Relaxed point defects in Ba4NaCu3S4F4 (P-42m)

Each is one defect in a periodic cell, named by the atoms that it adds and removes. Nearby atoms may have rearranged, and its site needn't be the most stable one. Unless it was free, the lattice is the bulk crystal's, which may come from another functional.

O in place of one F atom (Ba16Cu12F15Na4OS16, charge -1), loosely relaxed in r2SCAN:
64
Lattice="-11.8163 0 0 0 -11.8163 0 -5.9082 -5.9082 9.0601" pbc="T T T"
F -5.904 -11.821 0.025
F -11.822 -5.903 0.028
F -2.957 -5.909 0
Ba -10.279 -10.27 1.503
Ba -7.455 -7.444 1.5
Ba -4.411 -10.336 1.605
Ba -1.492 -7.394 1.604
Ba -10.334 -4.413 1.606
Ba -4.437 -4.432 1.586
Ba -7.393 -1.495 1.603
Ba -1.475 -1.47 1.583
S -10.254 -13.381 3.179
S -4.348 -13.378 3.159
S -13.384 -10.254 3.171
S -7.435 -10.289 3.232
S -4.346 -7.473 3.179
S -10.292 -7.434 3.241
S -13.378 -4.347 3.156
S -7.471 -4.346 3.172
Cu -14.759 -14.757 4.52
Cu -11.816 -14.746 4.536
Cu -14.748 -11.811 4.538
Na -11.779 -11.775 4.474
Cu -8.84 -11.815 4.53
Cu -8.854 -8.859 4.516
Cu -5.911 -8.884 4.532
Cu -2.951 -8.866 4.521
Cu -11.822 -8.838 4.54
Cu -8.889 -5.909 4.537
Na -5.948 -5.944 4.479
Cu -2.982 -5.913 4.541
Cu -8.855 -2.955 4.52
Cu -5.918 -2.977 4.54
Na -5.868 -11.855 4.564
Na -11.857 -5.866 4.561
S -13.341 -13.341 5.815
S -4.375 -4.375 5.809
S -7.471 -13.378 5.87
S -10.254 -10.255 5.885
S -4.346 -10.252 5.871
S -13.378 -7.47 5.866
S -7.465 -7.467 5.89
S -10.251 -4.347 5.868
Ba -10.318 -13.3 7.446
Ba -16.234 -7.408 7.446
Ba -7.407 -16.235 7.456
Ba -13.3 -10.319 7.456
Ba -7.383 -10.345 7.474
Ba -10.343 -7.383 7.47
Ba -13.361 -16.182 7.552
Ba -16.181 -13.363 7.556
F -11.809 -11.813 9.025
F -5.911 -5.915 9.02
O -14.767 -14.77 9.055
F -11.719 -14.77 9.058
F -8.866 -14.768 9.058
F -6.006 -14.769 9.056
F -14.773 -11.718 9.057
F -14.773 -8.862 9.058
F -11.814 -8.861 9.058
F -8.864 -8.863 9.057
F -5.908 -8.86 9.056
F -14.771 -6.004 9.056
F -8.863 -5.909 9.055
